Relaxed surfaces of Mn5Ga2N (Cmmm)

Miller indices refer to the conventional cell with roughly a = 4.0 Å, b = 26.2 Å, c = 3.9 Å. A slab's termination, or an adsorbate's site, needn't be the most stable one. Unless it was free, the lattice is the bulk crystal's, which may come from another functional.

A (010) slab with H added as an adsorbate (Ga8HMn20N4, net moment 18.4 μB), relaxed in RPBE with the first 22 atoms held:
33
Lattice="3.9113 3.9575 0 -3.9113 3.9575 0 0 0 25.2631" pbc="T T F"
N -1.956 3.958 5.825
N 1.956 3.958 5.825
Mn 0 0 6.066
Mn -1.956 1.979 6.067
Mn 1.956 1.979 6.067
Mn 0 3.958 6.066
Mn 0 1.979 7.77
Mn -1.956 3.958 7.784
Mn 1.956 3.958 7.784
Mn 0 5.936 7.77
Ga 0 0 9.545
Ga -1.956 1.979 9.544
Ga 1.956 1.979 9.544
Ga 0 3.958 9.545
Mn 0 1.979 11.382
Mn -1.956 3.958 11.382
Mn 1.956 3.958 11.382
Mn 0 5.936 11.382
Ga 0 0 13.219
Ga -1.956 1.979 13.219
Ga 1.956 1.979 13.219
Ga 0 3.958 13.219
Mn 0 1.978 14.978
Mn -1.956 3.958 14.977
Mn 1.956 3.958 14.977
Mn 0 5.937 14.997
Mn 0 0.012 16.701
Mn -1.948 1.979 16.702
Mn 1.949 1.979 16.701
Mn 0 3.945 16.7
N -1.956 3.958 16.916
N 1.955 3.958 16.916
H 0 1.979 17.156

A (010) slab with N added as an adsorbate (Ga8Mn20N5, net moment 17.9 μB), relaxed in RPBE with the first 22 atoms held:
33
Lattice="3.9113 3.9575 0 -3.9113 3.9575 0 0 0 25.2631" pbc="T T F"
N -1.956 3.958 5.825
N 1.956 3.958 5.825
Mn 0 0 6.066
Mn -1.956 1.979 6.067
Mn 1.956 1.979 6.067
Mn 0 3.958 6.066
Mn 0 1.979 7.77
Mn -1.956 3.958 7.784
Mn 1.956 3.958 7.784
Mn 0 5.936 7.77
Ga 0 0 9.545
Ga -1.956 1.979 9.544
Ga 1.956 1.979 9.544
Ga 0 3.958 9.545
Mn 0 1.979 11.382
Mn -1.956 3.958 11.382
Mn 1.956 3.958 11.382
Mn 0 5.936 11.382
Ga 0 0 13.219
Ga -1.956 1.979 13.219
Ga 1.956 1.979 13.219
Ga 0 3.958 13.219
Mn 0 1.979 14.961
Mn -1.955 3.957 15.003
Mn 1.956 3.958 15.003
Mn 0 5.937 14.984
Mn 0 0.018 16.773
Mn 0 3.938 16.773
Mn -1.948 5.936 16.774
Mn 1.948 5.936 16.779
N 0 1.979 16.857
N -1.956 3.958 16.951
N 1.956 3.957 16.951
